Relaxed structures from a DFT study of the reaction GeCl2(g) → GeCl2* (addition to dangling bonds; the Ge atom bridges the two sites) at the two atoms of one dimer (bare Ge and bare Ge) on clean Ge(001)-2×1

They can include metastable forms and reference structures, such as a clean host or a free molecule. Learned potentials proposed many of the starting structures, and made any amorphous part.

A slab (Cl2Ge113H32), relaxed in r2SCAN+rVV10 with the first 64 atoms held:
147
Lattice="16.001 0 0 0 16.001 0 0 0 27.5" pbc="T T F"
H 2 0.829 6
H 6 0.829 6
H 10.001 0.829 6
H 14.001 0.829 6
H 2 3.171 6
H 6 3.171 6
H 10.001 3.171 6
H 14.001 3.171 6
H 2 4.829 6
H 6 4.829 6
H 10.001 4.829 6
H 14.001 4.829 6
H 2 7.171 6
H 6 7.171 6
H 10.001 7.171 6
H 14.001 7.171 6
H 2 8.83 6
H 6 8.83 6
H 10.001 8.83 6
H 14.001 8.83 6
H 2 11.172 6
H 6 11.172 6
H 10.001 11.172 6
H 14.001 11.172 6
H 2 12.83 6
H 6 12.83 6
H 10.001 12.83 6
H 14.001 12.83 6
H 2 15.172 6
H 6 15.172 6
H 10.001 15.172 6
H 14.001 15.172 6
Ge 2 2 7
Ge 6 2 7
Ge 10.001 2 7
Ge 14.001 2 7
Ge 2 6 7
Ge 6 6 7
Ge 10.001 6 7
Ge 14.001 6 7
Ge 2 10.001 7
Ge 6 10.001 7
Ge 10.001 10.001 7
Ge 14.001 10.001 7
Ge 2 14.001 7
Ge 6 14.001 7
Ge 10.001 14.001 7
Ge 14.001 14.001 7
Ge 0 2 8.414
Ge 4 2 8.414
Ge 8.001 2 8.414
Ge 12.001 2 8.414
Ge 0 6 8.414
Ge 4 6 8.414
Ge 8.001 6 8.414
Ge 12.001 6 8.414
Ge 0 10.001 8.414
Ge 4 10.001 8.414
Ge 8.001 10.001 8.414
Ge 12.001 10.001 8.414
Ge 0 14.001 8.414
Ge 4 14.001 8.414
Ge 8.001 14.001 8.414
Ge 12.001 14.001 8.414
Ge 4.064 0 9.824
Ge 7.988 0 9.826
Ge 12.067 0 9.822
Ge 15.991 0 9.823
Ge 4.012 4.001 9.826
Ge 7.936 4.001 9.826
Ge 12.015 3.998 9.821
Ge 15.938 4 9.821
Ge 4.064 8 9.827
Ge 7.983 8.001 9.825
Ge 12.064 8 9.822
Ge 15.991 8.001 9.824
Ge 4.012 12 9.826
Ge 7.936 12 9.826
Ge 12.015 12.002 9.821
Ge 15.937 12.002 9.821
Ge 2.034 0 11.145
Ge 10.036 0.001 11.142
Ge 1.966 4 11.145
Ge 9.97 3.997 11.143
Ge 2.034 8.001 11.148
Ge 10.028 8.001 11.142
Ge 1.966 11.998 11.145
Ge 9.971 12.005 11.142
Ge 6.031 0 11.331
Ge 14.035 0 11.325
Ge 5.969 4.003 11.335
Ge 13.968 3.997 11.322
Ge 6.03 8.001 11.339
Ge 14.032 8 11.323
Ge 5.968 11.999 11.335
Ge 13.968 12.004 11.323
Ge 2.001 2 12.534
Ge 10.003 2 12.536
Ge 1.998 5.999 12.537
Ge 10.012 6 12.524
Ge 1.998 10.001 12.539
Ge 10.012 10.003 12.525
Ge 2.001 13.999 12.532
Ge 10.003 14.003 12.533
Ge 5.996 2 12.793
Ge 14.004 1.998 12.784
Ge 5.994 6.002 12.808
Ge 13.991 5.996 12.776
Ge 5.994 10 12.806
Ge 13.991 10.004 12.775
Ge 5.996 14.001 12.795
Ge 14.004 14.003 12.786
Ge 3.91 1.874 14.133
Ge 11.922 1.867 14.127
Ge 0.086 2.129 14.127
Ge 8.086 2.12 14.126
Ge 8.108 5.844 14.102
Ge 0.068 5.862 14.114
Ge 3.903 6.136 14.144
Ge 11.916 6.139 14.122
Ge 3.904 9.868 14.145
Ge 11.916 9.862 14.123
Ge 0.067 10.138 14.116
Ge 8.108 10.152 14.102
Ge 0.088 13.87 14.126
Ge 8.087 13.876 14.125
Ge 3.909 14.13 14.133
Ge 11.92 14.136 14.125
Ge 0.985 -0.001 14.913
Ge 3.009 4.005 14.922
Ge 11.028 4.001 14.893
Ge 0.943 8 14.88
Ge 3.01 11.999 14.922
Ge 11.026 12.001 14.891
Ge 8.991 15.999 14.922
Ge 8.929 7.999 15.024
Ge 3.375 0.002 15.745
Ge 11.384 0 15.744
Ge 0.612 4.002 15.74
Ge 8.644 3.999 15.718
Ge 3.315 8.002 15.745
Ge 0.613 11.998 15.741
Ge 8.642 11.999 15.718
Ge 11.395 8 15.76
Ge 7.422 7.997 17.045
Cl 6.093 6.304 17.387
Cl 6.089 9.688 17.384

A slab (Cl2Ge113H32), relaxed in r2SCAN+rVV10 with the first 64 atoms held:
147
Lattice="16.001 0 0 0 16.001 0 0 0 27.5" pbc="T T F"
H 2 0.829 6
H 6 0.829 6
H 10.001 0.829 6
H 14.001 0.829 6
H 2 3.171 6
H 6 3.171 6
H 10.001 3.171 6
H 14.001 3.171 6
H 2 4.829 6
H 6 4.829 6
H 10.001 4.829 6
H 14.001 4.829 6
H 2 7.171 6
H 6 7.171 6
H 10.001 7.171 6
H 14.001 7.171 6
H 2 8.83 6
H 6 8.83 6
H 10.001 8.83 6
H 14.001 8.83 6
H 2 11.172 6
H 6 11.172 6
H 10.001 11.172 6
H 14.001 11.172 6
H 2 12.83 6
H 6 12.83 6
H 10.001 12.83 6
H 14.001 12.83 6
H 2 15.172 6
H 6 15.172 6
H 10.001 15.172 6
H 14.001 15.172 6
Ge 2 2 7
Ge 6 2 7
Ge 10.001 2 7
Ge 14.001 2 7
Ge 2 6 7
Ge 6 6 7
Ge 10.001 6 7
Ge 14.001 6 7
Ge 2 10.001 7
Ge 6 10.001 7
Ge 10.001 10.001 7
Ge 14.001 10.001 7
Ge 2 14.001 7
Ge 6 14.001 7
Ge 10.001 14.001 7
Ge 14.001 14.001 7
Ge 0 2 8.414
Ge 4 2 8.414
Ge 8.001 2 8.414
Ge 12.001 2 8.414
Ge 0 6 8.414
Ge 4 6 8.414
Ge 8.001 6 8.414
Ge 12.001 6 8.414
Ge 0 10.001 8.414
Ge 4 10.001 8.414
Ge 8.001 10.001 8.414
Ge 12.001 10.001 8.414
Ge 0 14.001 8.414
Ge 4 14.001 8.414
Ge 8.001 14.001 8.414
Ge 12.001 14.001 8.414
Ge 4.056 -0.002 9.82
Ge 7.976 0.004 9.823
Ge 12.055 0.004 9.829
Ge 4.013 3.998 9.823
Ge 7.944 4.001 9.822
Ge 12.028 3.992 9.812
Ge 15.946 3.999 9.819
Ge 4.061 8.006 9.819
Ge 7.99 8 9.834
Ge 12.066 8.003 9.821
Ge 15.998 8.004 9.821
Ge 4.019 11.996 9.835
Ge 7.938 12 9.834
Ge 11.997 12.003 9.832
Ge 15.933 12.001 9.821
Ge 15.989 15.999 9.819
Ge 2.028 -0.001 11.144
Ge 1.971 4.006 11.147
Ge 9.99 4.008 11.124
Ge 2.037 8.003 11.148
Ge 1.963 11.996 11.141
Ge 10.015 -0.001 11.152
Ge 10.046 8.033 11.154
Ge 9.958 11.979 11.177
Ge 5.975 4.01 11.326
Ge 13.978 3.999 11.316
Ge 6.017 8.021 11.325
Ge 14.039 8.018 11.31
Ge 13.961 12.003 11.318
Ge 6.02 15.987 11.327
Ge 14.033 15.987 11.318
Ge 5.978 11.973 11.355
Ge 2 2.001 12.529
Ge 9.983 2.027 12.536
Ge 2.01 6.001 12.54
Ge 10.021 5.995 12.499
Ge 1.987 10.003 12.542
Ge 1.997 13.998 12.529
Ge 9.998 14.008 12.548
Ge 9.949 9.992 12.599
Ge 14.023 6.011 12.75
Ge 5.954 1.998 12.771
Ge 14.03 1.986 12.762
Ge 5.96 6.019 12.768
Ge 13.969 10.012 12.778
Ge 5.987 13.99 12.796
Ge 13.998 13.995 12.789
Ge 6.028 9.981 12.852
Ge 8.088 6.146 13.989
Ge 11.939 1.814 14.076
Ge 3.893 1.886 14.138
Ge 8.033 1.956 14.127
Ge 0.093 2.135 14.125
Ge 0.079 5.881 14.105
Ge 11.959 6.224 14.08
Ge 11.904 9.845 14.141
Ge 3.903 9.869 14.136
Ge 0.047 10.151 14.112
Ge 8.067 13.797 14.143
Ge 0.084 13.874 14.124
Ge 3.901 14.13 14.132
Ge 11.912 14.097 14.133
Ge 3.907 6.165 14.159
Ge 8.115 9.986 14.233
Ge 11.296 4.024 14.822
Ge 0.988 0.002 14.909
Ge 3.015 4.029 14.924
Ge 0.939 8.024 14.875
Ge 3.002 11.997 14.915
Ge 10.995 11.963 14.912
Ge 9.027 15.881 14.956
Ge 8.828 4.097 15.078
Ge 8.823 7.938 15.487
Ge 3.376 0.004 15.747
Ge 0.61 4.018 15.735
Ge 8.624 11.941 15.75
Ge 0.607 12.003 15.738
Ge 11.422 15.985 15.747
Ge 3.302 8.026 15.758
Ge 11.405 7.992 15.766
Cl 5.93 6.466 17.014
Cl 8.783 4.656 17.363
Ge 7.976 7.03 17.74

A slab (Cl2Ge113H32), relaxed in r2SCAN+rVV10 with the first 64 atoms held:
147
Lattice="16.001 0 0 0 16.001 0 0 0 27.5" pbc="T T F"
H 2 0.829 6
H 6 0.829 6
H 10.001 0.829 6
H 14.001 0.829 6
H 2 3.171 6
H 6 3.171 6
H 10.001 3.171 6
H 14.001 3.171 6
H 2 4.829 6
H 6 4.829 6
H 10.001 4.829 6
H 14.001 4.829 6
H 2 7.171 6
H 6 7.171 6
H 10.001 7.171 6
H 14.001 7.171 6
H 2 8.83 6
H 6 8.83 6
H 10.001 8.83 6
H 14.001 8.83 6
H 2 11.172 6
H 6 11.172 6
H 10.001 11.172 6
H 14.001 11.172 6
H 2 12.83 6
H 6 12.83 6
H 10.001 12.83 6
H 14.001 12.83 6
H 2 15.172 6
H 6 15.172 6
H 10.001 15.172 6
H 14.001 15.172 6
Ge 2 2 7
Ge 6 2 7
Ge 10.001 2 7
Ge 14.001 2 7
Ge 2 6 7
Ge 6 6 7
Ge 10.001 6 7
Ge 14.001 6 7
Ge 2 10.001 7
Ge 6 10.001 7
Ge 10.001 10.001 7
Ge 14.001 10.001 7
Ge 2 14.001 7
Ge 6 14.001 7
Ge 10.001 14.001 7
Ge 14.001 14.001 7
Ge 0 2 8.414
Ge 4 2 8.414
Ge 8.001 2 8.414
Ge 12.001 2 8.414
Ge 0 6 8.414
Ge 4 6 8.414
Ge 8.001 6 8.414
Ge 12.001 6 8.414
Ge 0 10.001 8.414
Ge 4 10.001 8.414
Ge 8.001 10.001 8.414
Ge 12.001 10.001 8.414
Ge 0 14.001 8.414
Ge 4 14.001 8.414
Ge 8.001 14.001 8.414
Ge 12.001 14.001 8.414
Ge 4.055 0.001 9.822
Ge 15.991 0.003 9.817
Ge 4.02 4.004 9.836
Ge 7.937 4.001 9.835
Ge 11.995 3.998 9.832
Ge 15.934 4 9.82
Ge 4.061 7.995 9.819
Ge 7.989 8.002 9.834
Ge 12.066 7.997 9.82
Ge 15.998 7.998 9.82
Ge 4.014 12.003 9.824
Ge 7.944 12.001 9.823
Ge 12.028 12.009 9.81
Ge 15.948 12.002 9.818
Ge 7.974 15.998 9.825
Ge 12.054 15.997 9.827
Ge 2.027 0.002 11.147
Ge 1.964 4.002 11.142
Ge 2.037 8 11.148
Ge 1.973 11.997 11.147
Ge 9.991 11.99 11.122
Ge 10.014 -0.001 11.151
Ge 9.956 4.021 11.179
Ge 10.045 7.969 11.151
Ge 6.019 0.013 11.331
Ge 14.034 0.014 11.314
Ge 13.961 4.002 11.315
Ge 6.018 7.981 11.326
Ge 14.04 7.984 11.309
Ge 5.976 11.994 11.329
Ge 13.978 12.001 11.313
Ge 5.978 4.025 11.358
Ge 1.994 2.003 12.534
Ge 1.986 5.998 12.538
Ge 2.008 10.002 12.541
Ge 10.022 10.005 12.498
Ge 1.997 14 12.531
Ge 9.991 13.972 12.532
Ge 9.999 1.989 12.55
Ge 9.949 6.009 12.597
Ge 14.022 9.99 12.748
Ge 5.985 2.009 12.803
Ge 13.999 2.008 12.78
Ge 13.969 5.991 12.778
Ge 5.962 9.984 12.77
Ge 5.954 14.005 12.78
Ge 14.033 14.014 12.757
Ge 6.027 6.02 12.853
Ge 8.092 9.856 13.99
Ge 3.897 1.872 14.138
Ge 11.918 1.91 14.129
Ge 0.078 2.128 14.125
Ge 8.069 2.195 14.149
Ge 0.047 5.851 14.109
Ge 3.9 6.133 14.135
Ge 11.903 6.161 14.14
Ge 11.958 9.781 14.078
Ge 0.076 10.122 14.107
Ge 0.089 13.863 14.126
Ge 8.043 14.041 14.123
Ge 3.887 14.122 14.145
Ge 11.945 14.187 14.072
Ge 8.115 6.014 14.232
Ge 3.907 9.843 14.159
Ge 11.305 11.979 14.831
Ge 2.997 4.006 14.917
Ge 10.998 4.041 14.911
Ge 0.937 7.978 14.873
Ge 3.009 11.975 14.926
Ge 0.971 15.999 14.914
Ge 9.042 0.114 14.959
Ge 8.836 11.903 15.08
Ge 8.826 8.061 15.485
Ge 11.446 0.019 15.738
Ge 0.601 3.999 15.738
Ge 8.627 4.057 15.747
Ge 0.604 11.983 15.74
Ge 3.358 0 15.753
Ge 3.3 7.979 15.755
Ge 11.407 8.014 15.767
Cl 5.932 9.542 17.004
Cl 8.789 11.341 17.365
Ge 7.974 8.97 17.737
